Relaxed structures from a DFT study of Co at the coincidence interface of Ru(0001) with β-Si3N4(0001)

They can include metastable forms and reference structures, such as a clean host or a free molecule. Learned potentials proposed many of the starting structures, and made any amorphous part.

A periodic cell (CoN96Ru149Si72, net moment 1.3 μB), relaxed in r2SCAN with the first 67 atoms held:
318
Lattice="13.5215 0 0 -6.7608 11.71 0 0 0 24.551" pbc="T T T"
Ru 2.24 0.791 0.638
Ru 4.955 5.45 0.638
Ru -3.128 5.488 0.618
Ru -0.438 5.472 0.638
Ru 6.314 7.772 0.618
Ru -3.189 10.163 0.618
Ru 4.944 0.763 0.735
Ru -0.457 0.888 0.662
Ru -1.814 3.144 0.735
Ru 6.22 3.066 0.662
Ru 9.002 3.11 0.68
Ru 7.588 5.405 0.707
Ru -1.715 7.775 0.707
Ru 0.995 7.759 0.662
Ru 3.627 7.806 0.735
Ru -0.434 10.147 0.68
Ru -5.877 10.243 0.707
Ru 4.95 10.166 0.68
Ru 7.614 0.785 0.839
Ru 10.392 0.82 0.839
Ru 3.578 3.05 0.823
Ru 0.849 3.183 0.823
Ru 2.329 5.48 0.823
Ru -4.508 7.808 0.788
Ru 2.273 10.108 0.839
N 11.282 1.07 21.818
N 2.063 1.39 21.819
N 6.953 1.432 21.818
N 4.525 4.998 21.819
N 0.169 5.326 21.819
N 8.827 5.316 21.804
N -2.257 8.893 21.804
N 2.044 9.211 21.818
N 6.948 9.215 21.804
Si 9.543 3.704 21.879
Si -1.563 5.524 21.944
Si 5.563 6.399 21.944
Si 5.194 9.401 21.879
Si -1.219 10.318 21.879
Si -4.003 11.5 21.944
N 4.497 0.027 22.009
Si 5.221 1.648 21.953
Si -1.186 2.462 21.953
N -2.228 3.9 22.009
Si 2.723 7.603 21.953
N 4.488 7.787 22.009
N 9.013 0.001 23.216
Si 10.805 0.17 23.215
Si 7.971 1.469 23.215
N 8.974 2.833 23.203
N 2.252 3.904 23.213
Si 8.375 6.158 23.232
N -4.508 7.808 23.184
Si -2.761 8.08 23.232
Si 7.904 9.185 23.232
Si 1.502 10.075 23.215
N -0.181 10.261 23.203
N 4.724 10.329 23.203
Si 1.597 2.174 23.281
Si 4.079 4.202 23.281
Si 1.082 5.337 23.281
N -0.166 2.264 23.372
N 4.882 2.631 23.372
N -2.109 6.414 23.38
N 6.606 6.427 23.38
N 2.041 6.818 23.372
N -4.501 10.583 23.38
Ru 10.341 3.922 2.737
Ru 4.986 8.606 2.74
Ru -1.802 10.903 2.739
Ru 0.917 1.544 2.779
Ru 3.598 1.511 2.809
Ru 6.292 1.572 2.789
Ru 11.736 1.579 2.795
Ru -0.491 3.943 2.807
Ru 2.254 3.906 2.822
Ru 4.97 3.928 2.781
Ru 7.653 3.892 2.766
Ru -1.824 6.238 2.846
Ru 0.88 6.248 2.781
Ru 9.014 6.204 2.759
Ru 3.659 6.267 2.81
Ru 6.315 6.273 2.844
Ru -3.115 8.611 2.759
Ru -0.43 8.59 2.765
Ru 2.26 8.57 2.788
Ru 7.627 8.616 2.759
Ru -4.486 10.92 2.846
Ru 6.302 10.948 2.764
Ru 8.995 1.586 2.865
Ru 0.897 10.905 2.866
Ru 3.635 10.942 2.864
Ru -0.452 0.788 4.929
Ru 2.252 0.782 4.913
Ru 4.964 0.777 4.938
Ru 7.649 0.784 4.938
Ru 10.372 0.799 4.936
Ru 0.889 3.12 4.935
Ru 3.619 3.12 4.931
Ru 6.312 3.124 4.932
Ru 9.018 3.147 4.934
Ru 11.71 3.126 4.937
Ru -0.449 5.474 4.913
Ru 2.255 5.483 4.929
Ru 4.965 5.468 4.914
Ru 7.669 5.462 4.909
Ru 10.357 5.459 4.924
Ru -4.506 7.812 4.907
Ru -1.797 7.821 4.906
Ru 0.905 7.812 4.929
Ru 3.611 7.82 4.938
Ru 6.306 7.823 4.925
Ru -0.468 10.145 4.928
Ru 2.264 10.141 4.938
Ru 4.976 10.141 4.934
Ru -3.14 10.151 4.925
Ru 7.653 10.153 4.909
Ru 9.025 6.269 7.05
Ru -3.166 8.592 7.049
Ru 0.904 1.572 7.09
Ru 3.614 1.589 7.099
Ru 6.322 1.589 7.097
Ru 9.026 1.569 7.098
Ru 11.74 1.555 7.105
Ru -0.433 3.901 7.091
Ru 2.258 3.911 7.051
Ru 4.959 3.906 7.093
Ru 7.677 3.906 7.076
Ru 10.38 3.896 7.076
Ru 3.593 6.245 7.096
Ru 6.322 6.248 7.084
Ru -1.797 6.263 7.085
Ru 0.913 6.253 7.094
Ru -0.446 8.604 7.072
Ru 2.24 8.591 7.094
Ru 4.945 8.599 7.081
Ru 7.677 8.585 7.051
Ru -4.51 10.935 7.088
Ru 0.904 10.943 7.097
Ru 3.609 10.933 7.09
Ru 6.309 10.934 7.068
Ru -1.787 10.952 7.077
Ru 2.251 0.812 9.164
Ru 7.678 0.805 9.23
Ru 10.397 0.788 9.224
Ru 4.972 0.862 9.218
Ru -1.738 3.077 9.209
Ru 9.025 3.118 9.222
Ru -3.164 5.483 9.152
Ru -0.426 5.468 9.165
Ru 4.945 5.457 9.165
Ru 7.732 5.464 9.157
Ru -4.505 7.816 9.238
Ru 3.544 7.782 9.213
Ru 6.324 7.823 9.152
Ru -1.821 7.875 9.156
Ru -3.145 10.142 9.152
Ru 7.622 10.111 9.16
Ru -0.436 10.165 9.218
Ru 2.251 10.159 9.23
Ru 4.95 10.166 9.22
Ru 13.074 0.767 9.265
Ru 0.901 3.096 9.263
Ru 3.641 3.144 9.267
Ru 6.334 3.168 9.254
Ru 2.228 5.489 9.265
Ru 0.87 7.813 9.255
Ru -1.835 6.288 11.119
Ru 6.367 6.272 11.115
Ru -4.509 10.887 11.11
Ru 10.516 3.912 11.207
Ru 4.902 8.476 11.224
Ru -1.865 11.044 11.225
Co 11.734 1.4 11.321
Ru 9.08 1.527 11.294
Ru 6.456 1.648 11.296
Ru 2.258 3.909 11.259
Ru 7.695 4.015 11.343
Ru 9.058 6.189 11.309
Ru -3.111 8.647 11.311
Ru -0.54 8.572 11.331
Ru 7.597 8.614 11.31
Ru 2.143 8.673 11.291
Ru 6.384 10.874 11.329
Ru 0.941 10.989 11.276
Ru 3.571 10.958 11.281
Ru 0.96 1.515 11.357
Ru 3.549 1.659 11.392
Ru -0.347 3.893 11.368
Ru 4.976 3.996 11.357
Ru 0.822 6.212 11.364
Ru 3.548 6.166 11.38
N 11.268 1.163 13.229
N 2.101 1.376 13.218
N 4.504 5.019 13.225
N 0.148 5.282 13.223
N 8.67 5.264 13.219
N -2.153 8.757 13.227
N 7.008 9.359 13.231
N 6.812 1.374 13.325
Si 5.103 1.54 13.326
Si -1.22 2.557 13.267
Si 9.374 3.693 13.3
N 11.138 3.938 13.343
Si -1.587 5.558 13.282
Si 5.628 6.37 13.283
Si 2.863 7.541 13.33
N 2.155 9.104 13.328
Si 5.301 9.518 13.31
Si -1.155 10.153 13.313
Si -4.046 11.437 13.285
N 4.633 7.868 13.359
N -2.252 11.553 13.362
N 2.244 3.89 14.519
N 2.245 11.698 14.546
Si 10.757 0.243 14.594
Si 7.912 1.378 14.629
Si 1.555 2.28 14.608
Si 3.982 4.103 14.619
Si 1.198 5.291 14.618
Si 8.279 6.189 14.633
N 9.014 7.791 14.575
Si -2.754 7.955 14.637
Si 7.997 9.23 14.642
Si 1.595 10.054 14.628
N -0.199 2.476 14.687
N 4.664 2.482 14.723
N 8.931 2.816 14.708
N -2.051 6.37 14.741
N 6.556 6.367 14.744
N 2.266 6.689 14.726
N -0.159 10.216 14.71
N 4.744 10.357 14.699
N -4.512 10.636 14.746
N 11.259 1.047 16.086
N 2.013 1.422 16.091
N 6.968 1.416 16.116
Si 5.217 1.615 16.142
Si -1.213 2.461 16.119
Si 9.496 3.701 16.114
N 11.261 3.883 16.104
N 4.505 4.932 16.096
N 0.224 5.327 16.096
N 8.78 5.318 16.089
Si -1.538 5.496 16.143
Si 5.535 6.372 16.141
Si 2.742 7.605 16.142
N 4.499 7.807 16.108
N -2.246 8.832 16.088
N 2.039 9.221 16.115
N 6.983 9.238 16.09
Si 5.223 9.429 16.113
Si -1.206 10.265 16.117
Si -4.008 11.524 16.143
N -2.247 11.704 16.112
Si 10.767 0.19 17.522
Si 7.964 1.42 17.538
Si 1.533 2.281 17.531
N 2.249 3.896 17.52
Si 4.006 4.086 17.538
Si 1.208 5.323 17.538
Si 8.294 6.184 17.525
N 9.012 7.8 17.517
Si -2.751 7.985 17.527
Si 7.972 9.23 17.528
Si 1.54 10.085 17.537
N 4.743 10.29 17.547
N 2.25 11.705 17.525
N -0.227 2.45 17.564
N 4.737 2.478 17.581
N 8.994 2.86 17.553
N -2.018 6.373 17.575
N 6.53 6.355 17.575
N 2.236 6.761 17.582
N -0.223 10.255 17.553
N -4.521 10.672 17.578
N 4.502 -0.001 19.029
N 11.284 1.032 18.969
N 2.012 1.419 18.979
N 6.979 1.448 18.982
Si 5.218 1.617 19.027
Si -1.21 2.472 19.015
Si 9.511 3.711 18.987
N -2.253 3.901 19.025
N 4.517 4.936 18.981
N 0.221 5.344 18.983
N 8.774 5.322 18.966
Si -1.54 5.516 19.022
Si 5.546 6.375 19.02
Si 2.745 7.612 19.026
N 4.504 7.802 19.026
N -2.241 8.837 18.965
N 2.012 9.221 18.981
N 6.982 9.251 18.967
Si 5.218 9.42 18.986
Si -1.215 10.281 18.989
Si -4.014 11.52 19.021
N 9.013 0 20.437
Si 10.777 0.182 20.403
Si 7.975 1.436 20.408
Si 1.536 2.284 20.415
N 9.018 2.865 20.42
N 2.251 3.902 20.441
Si 4.01 4.093 20.418
Si 1.208 5.33 20.418
Si 8.295 6.193 20.395
N 9.013 7.806 20.416
Si -2.754 7.991 20.397
Si 7.974 9.233 20.397
Si 1.527 10.092 20.407
N -0.232 10.279 20.419
N 4.733 10.274 20.417
N -0.22 2.459 20.464
N 4.735 2.485 20.47
N -2.031 6.38 20.465
N 6.539 6.372 20.465
N 2.239 6.761 20.471
N -4.514 10.665 20.467

A periodic cell (CoN96Ru149Si72, net moment 2 μB), relaxed in r2SCAN with the first 67 atoms held:
318
Lattice="13.5215 0 0 -6.7608 11.71 0 0 0 24.551" pbc="T T T"
Ru 2.24 0.791 0.638
Ru 4.955 5.45 0.638
Ru -3.128 5.488 0.618
Ru -0.438 5.472 0.638
Ru 6.314 7.772 0.618
Ru -3.189 10.163 0.618
Ru 4.944 0.763 0.735
Ru -0.457 0.888 0.662
Ru -1.814 3.144 0.735
Ru 6.22 3.066 0.662
Ru 9.002 3.11 0.68
Ru 7.588 5.405 0.707
Ru -1.715 7.775 0.707
Ru 0.995 7.759 0.662
Ru 3.627 7.806 0.735
Ru -0.434 10.147 0.68
Ru -5.877 10.243 0.707
Ru 4.95 10.166 0.68
Ru 7.614 0.785 0.839
Ru 10.392 0.82 0.839
Ru 3.578 3.05 0.823
Ru 0.849 3.183 0.823
Ru 2.329 5.48 0.823
Ru -4.508 7.808 0.788
Ru 2.273 10.108 0.839
N 11.282 1.07 21.818
N 2.063 1.39 21.819
N 6.953 1.432 21.818
N 4.525 4.998 21.819
N 0.169 5.326 21.819
N 8.827 5.316 21.804
N -2.257 8.893 21.804
N 2.044 9.211 21.818
N 6.948 9.215 21.804
Si 9.543 3.704 21.879
Si -1.563 5.524 21.944
Si 5.563 6.399 21.944
Si 5.194 9.401 21.879
Si -1.219 10.318 21.879
Si -4.003 11.5 21.944
N 4.497 0.027 22.009
Si 5.221 1.648 21.953
Si -1.186 2.462 21.953
N -2.228 3.9 22.009
Si 2.723 7.603 21.953
N 4.488 7.787 22.009
N 9.013 0.001 23.216
Si 10.805 0.17 23.215
Si 7.971 1.469 23.215
N 8.974 2.833 23.203
N 2.252 3.904 23.213
Si 8.375 6.158 23.232
N -4.508 7.808 23.184
Si -2.761 8.08 23.232
Si 7.904 9.185 23.232
Si 1.502 10.075 23.215
N -0.181 10.261 23.203
N 4.724 10.329 23.203
Si 1.597 2.174 23.281
Si 4.079 4.202 23.281
Si 1.082 5.337 23.281
N -0.166 2.264 23.372
N 4.882 2.631 23.372
N -2.109 6.414 23.38
N 6.606 6.427 23.38
N 2.041 6.818 23.372
N -4.501 10.583 23.38
Ru 10.341 3.922 2.737
Ru 4.986 8.603 2.735
Ru -1.803 10.901 2.737
Ru 0.916 1.542 2.78
Ru 3.597 1.51 2.808
Ru 6.291 1.57 2.789
Ru 11.738 1.58 2.787
Ru -0.492 3.941 2.809
Ru 2.255 3.906 2.82
Ru 4.968 3.927 2.781
Ru 7.651 3.891 2.763
Ru -1.825 6.237 2.845
Ru 0.88 6.247 2.781
Ru 9.013 6.204 2.758
Ru 3.657 6.266 2.81
Ru 6.314 6.272 2.844
Ru -3.115 8.609 2.758
Ru -0.431 8.588 2.764
Ru 2.26 8.567 2.785
Ru 7.626 8.614 2.758
Ru -4.487 10.917 2.845
Ru 6.302 10.949 2.762
Ru 8.994 1.584 2.863
Ru 0.895 10.904 2.862
Ru 3.634 10.941 2.868
Ru -0.454 0.785 4.933
Ru 2.251 0.779 4.912
Ru 4.962 0.774 4.937
Ru 7.647 0.781 4.939
Ru 10.371 0.797 4.931
Ru 0.888 3.119 4.927
Ru 3.618 3.117 4.93
Ru 6.31 3.123 4.929
Ru 9.016 3.147 4.924
Ru 11.708 3.125 4.935
Ru -0.452 5.472 4.911
Ru 2.253 5.481 4.929
Ru 4.963 5.466 4.912
Ru 7.667 5.459 4.907
Ru 10.357 5.456 4.925
Ru -4.508 7.809 4.907
Ru -1.799 7.818 4.906
Ru 0.903 7.807 4.928
Ru 3.61 7.819 4.941
Ru 6.305 7.82 4.921
Ru -3.142 10.147 4.924
Ru -0.47 10.142 4.926
Ru 2.262 10.137 4.932
Ru 4.975 10.136 4.922
Ru 7.653 10.15 4.907
Ru 2.256 3.909 7.046
Ru 9.021 6.265 7.05
Ru -3.168 8.588 7.05
Ru 0.901 1.571 7.096
Ru 3.611 1.585 7.097
Ru 6.317 1.585 7.094
Ru 9.02 1.57 7.083
Ru 11.741 1.556 7.085
Ru -0.433 3.894 7.097
Ru 4.955 3.903 7.092
Ru 7.673 3.904 7.071
Ru 10.376 3.891 7.079
Ru 0.911 6.25 7.094
Ru 3.589 6.244 7.098
Ru 6.32 6.245 7.083
Ru -1.797 6.258 7.083
Ru -0.449 8.601 7.075
Ru 2.238 8.583 7.085
Ru 4.945 8.592 7.07
Ru 7.677 8.579 7.053
Ru -4.511 10.93 7.085
Ru -1.79 10.947 7.076
Ru 0.898 10.938 7.081
Ru 3.609 10.928 7.093
Ru 6.309 10.929 7.062
Ru 2.251 0.807 9.163
Ru 7.67 0.795 9.215
Ru 10.379 0.769 9.186
Ru 4.965 0.856 9.214
Ru -1.744 3.085 9.215
Ru 9.021 3.115 9.217
Ru 6.329 3.162 9.248
Ru -0.425 5.46 9.164
Ru 4.942 5.454 9.163
Ru 7.725 5.458 9.157
Ru 10.354 5.473 9.152
Ru -4.506 7.81 9.239
Ru 3.54 7.789 9.214
Ru 6.321 7.818 9.151
Ru -1.824 7.87 9.157
Ru -3.147 10.141 9.154
Ru 7.621 10.1 9.16
Ru -0.437 10.159 9.217
Ru 2.254 10.155 9.196
Ru 4.951 10.159 9.193
Ru 13.089 0.745 9.251
Ru 0.904 3.094 9.267
Ru 3.637 3.141 9.268
Ru 2.226 5.485 9.269
Ru 0.865 7.811 9.256
Ru -1.838 6.282 11.114
Ru 6.36 6.273 11.114
Ru -4.519 10.881 11.112
Ru 10.503 3.916 11.223
Ru 4.898 8.487 11.224
Co 3.577 10.92 11.207
Ru -1.858 11.038 11.222
Ru 11.702 1.392 11.284
Ru 9.054 1.496 11.26
Ru 6.435 1.64 11.288
Ru 2.257 3.905 11.264
Ru 7.702 3.991 11.327
Ru 9.041 6.189 11.312
Ru -3.111 8.645 11.311
Ru -0.548 8.562 11.335
Ru 7.598 8.595 11.315
Ru 2.144 8.69 11.283
Ru 6.379 10.865 11.332
Ru 0.954 10.99 11.265
Ru 0.974 1.508 11.359
Ru 3.568 1.659 11.388
Ru -0.345 3.893 11.384
Ru 4.974 3.992 11.358
Ru 0.827 6.224 11.361
Ru 3.55 6.169 11.379
N 2.103 1.387 13.223
N 4.51 5.024 13.224
N 0.153 5.294 13.223
N 8.67 5.284 13.227
N -2.154 8.764 13.229
N 7.012 9.364 13.23
N 11.306 1.211 13.314
N 6.814 1.387 13.319
Si 5.104 1.549 13.331
Si -1.211 2.604 13.321
Si 9.379 3.72 13.31
Si -1.581 5.586 13.284
Si 5.627 6.381 13.284
Si 2.853 7.551 13.326
N 2.126 9.101 13.324
Si 5.306 9.52 13.313
Si -1.157 10.161 13.315
Si -4.048 11.446 13.284
N 11.142 3.974 13.356
N 4.627 7.877 13.358
N -2.253 11.563 13.361
N 2.252 3.901 14.52
N 2.25 11.706 14.54
Si 10.762 0.252 14.619
Si 7.916 1.387 14.624
Si 1.567 2.292 14.618
Si 3.988 4.113 14.62
Si 1.202 5.299 14.62
Si 8.278 6.203 14.64
N 9.014 7.803 14.582
Si -2.754 7.968 14.642
Si 7.999 9.241 14.644
Si 1.593 10.061 14.625
N -0.178 2.512 14.72
N 4.666 2.491 14.727
N 8.934 2.827 14.708
N -2.044 6.388 14.747
N 6.555 6.381 14.745
N 2.269 6.695 14.726
N -0.161 10.228 14.711
N 4.74 10.36 14.698
N -4.511 10.647 14.748
N 4.516 0.002 16.114
N 11.266 1.053 16.108
N 2.021 1.43 16.097
N 6.971 1.423 16.113
Si 5.221 1.623 16.144
Si -1.207 2.469 16.139
Si 9.497 3.709 16.117
N 11.263 3.891 16.111
N 4.509 4.939 16.098
N 0.227 5.337 16.098
N 8.78 5.327 16.092
Si -1.535 5.505 16.145
Si 5.536 6.38 16.144
Si 2.743 7.612 16.142
N 4.499 7.814 16.111
N -2.247 8.844 16.093
N 2.039 9.228 16.114
N 6.982 9.247 16.092
Si 5.223 9.435 16.115
Si -1.205 10.274 16.12
Si -4.004 11.531 16.146
N 9.012 -0.001 17.527
Si 10.77 0.193 17.535
Si 7.966 1.424 17.538
Si 1.537 2.287 17.538
N 2.252 3.902 17.521
Si 4.009 4.092 17.539
Si 1.21 5.33 17.539
Si 8.295 6.19 17.529
N 9.012 7.806 17.52
Si -2.751 7.992 17.529
Si 7.972 9.236 17.53
Si 1.541 10.09 17.538
N -0.222 2.457 17.579
N 4.74 2.484 17.582
N 8.995 2.865 17.554
N -2.017 6.38 17.578
N 6.532 6.361 17.578
N 2.238 6.767 17.581
N -0.221 10.261 17.555
N 4.743 10.292 17.551
N -4.52 10.678 17.579
N 4.503 0.002 19.03
N 11.285 1.035 18.979
N 2.016 1.423 18.983
N 6.98 1.451 18.981
Si 5.22 1.62 19.027
Si -1.209 2.475 19.025
Si 9.512 3.714 18.989
N -2.252 3.904 19.028
N 4.519 4.94 18.983
N 0.222 5.348 18.983
N 8.775 5.325 18.968
Si -1.539 5.519 19.023
Si 5.547 6.379 19.022
Si 2.746 7.615 19.026
N 4.505 7.804 19.028
N -2.24 8.841 18.968
N 2.013 9.224 18.981
N 6.982 9.254 18.968
Si 5.219 9.421 18.988
Si -1.214 10.285 18.99
Si -4.013 11.523 19.023
N 9.013 0.001 20.439
Si 10.776 0.181 20.407
Si 7.975 1.437 20.408
Si 1.538 2.286 20.418
N 9.017 2.867 20.42
N 2.252 3.904 20.442
Si 4.01 4.094 20.418
Si 1.208 5.332 20.418
Si 8.296 6.195 20.397
N -4.509 7.807 20.418
Si -2.753 7.993 20.398
Si 7.975 9.235 20.397
Si 1.527 10.094 20.408
N -0.232 10.281 20.42
N 4.732 10.274 20.419
N -0.218 2.462 20.469
N 4.735 2.486 20.471
N -2.03 6.382 20.466
N 6.539 6.374 20.466
N 2.239 6.763 20.47
N -4.513 10.666 20.467

A periodic cell (CoN96Ru149Si72, net moment 1.9 μB), relaxed in r2SCAN with the first 67 atoms held:
318
Lattice="13.5215 0 0 -6.7608 11.71 0 0 0 24.551" pbc="T T T"
Ru 2.24 0.791 0.638
Ru 4.955 5.45 0.638
Ru -3.128 5.488 0.618
Ru -0.438 5.472 0.638
Ru 6.314 7.772 0.618
Ru -3.189 10.163 0.618
Ru 4.944 0.763 0.735
Ru -0.457 0.888 0.662
Ru -1.814 3.144 0.735
Ru 6.22 3.066 0.662
Ru 9.002 3.11 0.68
Ru 7.588 5.405 0.707
Ru -1.715 7.775 0.707
Ru 0.995 7.759 0.662
Ru 3.627 7.806 0.735
Ru -0.434 10.147 0.68
Ru -5.877 10.243 0.707
Ru 4.95 10.166 0.68
Ru 7.614 0.785 0.839
Ru 10.392 0.82 0.839
Ru 3.578 3.05 0.823
Ru 0.849 3.183 0.823
Ru 2.329 5.48 0.823
Ru -4.508 7.808 0.788
Ru 2.273 10.108 0.839
N 11.282 1.07 21.818
N 2.063 1.39 21.819
N 6.953 1.432 21.818
N 4.525 4.998 21.819
N 0.169 5.326 21.819
N 8.827 5.316 21.804
N -2.257 8.893 21.804
N 2.044 9.211 21.818
N 6.948 9.215 21.804
Si 9.543 3.704 21.879
Si -1.563 5.524 21.944
Si 5.563 6.399 21.944
Si 5.194 9.401 21.879
Si -1.219 10.318 21.879
Si -4.003 11.5 21.944
N 4.497 0.027 22.009
Si 5.221 1.648 21.953
Si -1.186 2.462 21.953
N -2.228 3.9 22.009
Si 2.723 7.603 21.953
N 4.488 7.787 22.009
N 9.013 0.001 23.216
Si 10.805 0.17 23.215
Si 7.971 1.469 23.215
N 8.974 2.833 23.203
N 2.252 3.904 23.213
Si 8.375 6.158 23.232
N -4.508 7.808 23.184
Si -2.761 8.08 23.232
Si 7.904 9.185 23.232
Si 1.502 10.075 23.215
N -0.181 10.261 23.203
N 4.724 10.329 23.203
Si 1.597 2.174 23.281
Si 4.079 4.202 23.281
Si 1.082 5.337 23.281
N -0.166 2.264 23.372
N 4.882 2.631 23.372
N -2.109 6.414 23.38
N 6.606 6.427 23.38
N 2.041 6.818 23.372
N -4.501 10.583 23.38
Ru 10.342 3.921 2.736
Ru 4.985 8.602 2.737
Ru -1.804 10.899 2.738
Ru 0.915 1.541 2.779
Ru 3.595 1.507 2.807
Ru 6.289 1.569 2.786
Ru 11.735 1.577 2.788
Ru -0.493 3.938 2.809
Ru 2.253 3.905 2.82
Ru 4.967 3.925 2.779
Ru 7.65 3.889 2.768
Ru -1.827 6.235 2.846
Ru 0.878 6.245 2.78
Ru 9.013 6.202 2.757
Ru 3.657 6.264 2.809
Ru 6.311 6.271 2.84
Ru -3.116 8.607 2.759
Ru -0.432 8.587 2.765
Ru 2.258 8.567 2.787
Ru 7.625 8.613 2.757
Ru -4.488 10.915 2.845
Ru 6.301 10.946 2.764
Ru 8.994 1.581 2.862
Ru 0.895 10.902 2.864
Ru 3.633 10.939 2.864
Ru 2.248 0.775 4.911
Ru 4.958 0.769 4.935
Ru 7.644 0.777 4.938
Ru 10.37 0.791 4.932
Ru 13.067 0.78 4.927
Ru 0.886 3.114 4.926
Ru 3.613 3.113 4.927
Ru 6.307 3.119 4.924
Ru 9.015 3.14 4.92
Ru 11.707 3.119 4.935
Ru -0.454 5.468 4.912
Ru 2.251 5.478 4.928
Ru 4.96 5.462 4.914
Ru 7.663 5.456 4.901
Ru 10.356 5.452 4.929
Ru -1.802 7.814 4.907
Ru 0.901 7.805 4.929
Ru 3.608 7.815 4.937
Ru 6.302 7.82 4.921
Ru 9.011 7.805 4.905
Ru -3.145 10.143 4.923
Ru -0.472 10.139 4.926
Ru 2.261 10.135 4.935
Ru 4.973 10.133 4.925
Ru 7.649 10.146 4.908
Ru 2.252 3.904 7.047
Ru 9.02 6.258 7.04
Ru -3.174 8.578 7.049
Ru 11.737 1.544 7.095
Ru 0.898 1.564 7.093
Ru 3.607 1.579 7.097
Ru 6.31 1.577 7.085
Ru 9.022 1.556 7.087
Ru -0.437 3.888 7.096
Ru 4.947 3.9 7.083
Ru 7.671 3.898 7.062
Ru 10.377 3.887 7.066
Ru 0.906 6.243 7.092
Ru 3.586 6.239 7.096
Ru 6.312 6.241 7.071
Ru -1.804 6.25 7.086
Ru -0.455 8.595 7.07
Ru 2.233 8.579 7.093
Ru 4.94 8.587 7.075
Ru 7.673 8.571 7.056
Ru -4.514 10.924 7.084
Ru -1.796 10.941 7.073
Ru 0.895 10.932 7.09
Ru 3.603 10.924 7.092
Ru 6.301 10.922 7.072
Ru 7.728 5.436 9.138
Ru 6.319 7.808 9.15
Ru 2.247 0.799 9.164
Ru 4.96 0.85 9.21
Ru 7.662 0.797 9.216
Ru 10.375 0.766 9.22
Ru -1.745 3.077 9.21
Ru 9.012 3.109 9.184
Ru 6.331 3.166 9.214
Ru 4.939 5.444 9.162
Ru -0.431 5.452 9.164
Ru 10.34 5.457 9.16
Ru 3.538 7.776 9.215
Ru 9.006 7.79 9.241
Ru -1.83 7.86 9.156
Ru -3.155 10.127 9.153
Ru 2.235 10.143 9.22
Ru 4.943 10.147 9.216
Ru 7.62 10.091 9.159
Ru -0.447 10.153 9.214
Ru 13.092 0.741 9.252
Ru 0.901 3.09 9.265
Ru 3.63 3.136 9.26
Ru 2.222 5.481 9.266
Ru 0.857 7.802 9.251
Ru 6.377 6.247 11.107
Ru -1.847 6.27 11.111
Ru -4.517 10.875 11.115
Ru 10.489 3.897 11.23
Ru 4.908 8.457 11.223
Ru -1.873 11.04 11.218
Ru 11.723 1.415 11.29
Ru 9.031 1.522 11.262
Ru 6.431 1.669 11.274
Ru 2.266 3.901 11.259
Co 7.707 3.942 11.256
Ru 9.011 6.141 11.325
Ru -3.124 8.625 11.311
Ru -0.555 8.564 11.331
Ru 7.596 8.583 11.319
Ru 2.126 8.652 11.291
Ru 6.383 10.85 11.335
Ru 3.537 10.939 11.27
Ru 0.925 10.982 11.27
Ru 0.973 1.505 11.357
Ru 3.565 1.655 11.377
Ru -0.355 3.894 11.38
Ru 4.968 3.984 11.354
Ru 0.818 6.215 11.357
Ru 3.544 6.165 11.382
N 2.104 1.398 13.22
N 4.519 5.032 13.219
N 0.153 5.302 13.223
N -2.145 8.773 13.226
N 7.01 9.382 13.226
N 11.32 1.212 13.322
N 6.833 1.389 13.31
Si 5.123 1.558 13.322
Si -1.213 2.615 13.331
Si 9.368 3.772 13.307
N 8.721 5.347 13.268
Si -1.582 5.595 13.287
Si 5.649 6.381 13.282
Si 2.877 7.558 13.332
N 2.171 9.125 13.324
Si 5.299 9.535 13.311
Si -1.145 10.169 13.309
Si -4.04 11.46 13.282
N 11.144 3.982 13.358
N 4.647 7.879 13.357
N -2.244 11.572 13.354
N 2.259 3.911 14.518
N 9.02 0.01 14.551
Si 10.771 0.26 14.628
Si 7.926 1.404 14.621
Si 1.572 2.303 14.618
Si 3.997 4.121 14.616
Si 1.207 5.309 14.618
N -4.499 7.839 14.597
Si -2.745 7.984 14.644
Si 8 9.265 14.644
Si 1.606 10.074 14.628
N -0.173 2.526 14.724
N 4.678 2.498 14.719
N 8.93 2.853 14.696
Si 8.3 6.237 14.661
N -2.037 6.403 14.749
N 6.569 6.392 14.75
N 2.274 6.708 14.725
N -0.151 10.231 14.707
N 4.746 10.368 14.707
N -4.508 10.667 14.746
N 4.524 0.01 16.111
N 11.272 1.063 16.114
N 2.028 1.442 16.098
N 6.979 1.432 16.109
Si 5.229 1.631 16.139
Si -1.203 2.481 16.142
Si 9.499 3.724 16.114
N 11.267 3.902 16.11
N 4.516 4.945 16.095
N 0.232 5.346 16.097
N 8.791 5.344 16.106
Si -1.53 5.517 16.145
Si 5.543 6.388 16.144
Si 2.748 7.621 16.144
N 4.504 7.821 16.112
N -2.237 8.855 16.096
N 2.046 9.237 16.115
N 6.986 9.261 16.093
Si 5.228 9.442 16.118
Si -1.195 10.283 16.119
Si -3.997 11.543 16.145
N 9.017 0.007 17.53
Si 10.774 0.2 17.538
Si 7.971 1.432 17.535
Si 1.541 2.295 17.539
N 2.257 3.91 17.521
Si 4.014 4.099 17.536
Si 1.214 5.337 17.538
Si 8.299 6.2 17.538
N -4.505 7.816 17.526
Si -2.746 8.001 17.53
Si 7.977 9.245 17.53
Si 1.546 10.098 17.54
N -0.217 2.465 17.582
N 4.745 2.49 17.579
N 8.999 2.874 17.55
N -2.011 6.388 17.579
N 6.535 6.369 17.581
N 2.242 6.774 17.581
N -0.215 10.27 17.556
N 4.745 10.298 17.555
N -4.515 10.686 17.577
N 4.507 0.007 19.029
N 11.288 1.04 18.982
N 2.019 1.428 18.983
N 6.983 1.456 18.978
Si 5.223 1.625 19.024
Si -1.206 2.48 19.026
Si 9.514 3.719 18.988
N -2.25 3.909 19.028
N 4.522 4.944 18.983
N 8.777 5.33 18.973
N 0.224 5.353 18.982
Si -1.536 5.524 19.022
Si 5.549 6.383 19.023
Si 2.748 7.619 19.027
N 4.507 7.809 19.03
N -2.237 8.847 18.97
N 2.015 9.229 18.982
N 6.985 9.26 18.967
Si 5.222 9.426 18.989
Si -1.211 10.29 18.99
Si -4.009 11.528 19.023
N 9.014 0.003 20.439
Si 10.777 0.183 20.407
Si 7.976 1.439 20.407
Si 1.539 2.289 20.419
N 9.019 2.869 20.418
N 2.253 3.906 20.442
Si 4.012 4.096 20.417
Si 1.209 5.333 20.418
Si 8.297 6.198 20.4
N -4.507 7.81 20.419
Si -2.752 7.995 20.397
Si 7.976 9.237 20.397
Si 1.529 10.096 20.409
N -0.23 10.284 20.421
N 4.733 10.276 20.42
N -0.216 2.465 20.471
N 4.737 2.488 20.47
N -2.029 6.384 20.467
N 6.54 6.377 20.468
N 2.24 6.765 20.47
N -4.512 10.669 20.466
